Relaxed surfaces of LaAsS (Pnma)

Miller indices refer to the conventional cell with roughly a = 17.7 Å, b = 4.0 Å, c = 4.1 Å. A slab's termination, or an adsorbate's site, needn't be the most stable one. Unless it was free, the lattice is the bulk crystal's, which may come from another functional.

A (100) slab (4 As, 4 La and 4 S atoms), relaxed in r2SCAN:
12
Lattice="3.9708 0 0 0 4.0811 0 0 0 31.1472" pbc="T T F"
S 0.993 3.01 7.768
La 2.978 0.959 8.54
As 2.978 2.837 11.081
As 0.993 1.235 11.173
La 0.993 3.128 13.732
S 2.978 1.075 14.432
S 0.993 3.115 16.715
La 2.978 1.087 17.415
As 2.978 3.275 19.974
As 0.993 0.796 20.066
La 0.993 2.999 22.607
S 2.978 0.97 23.38
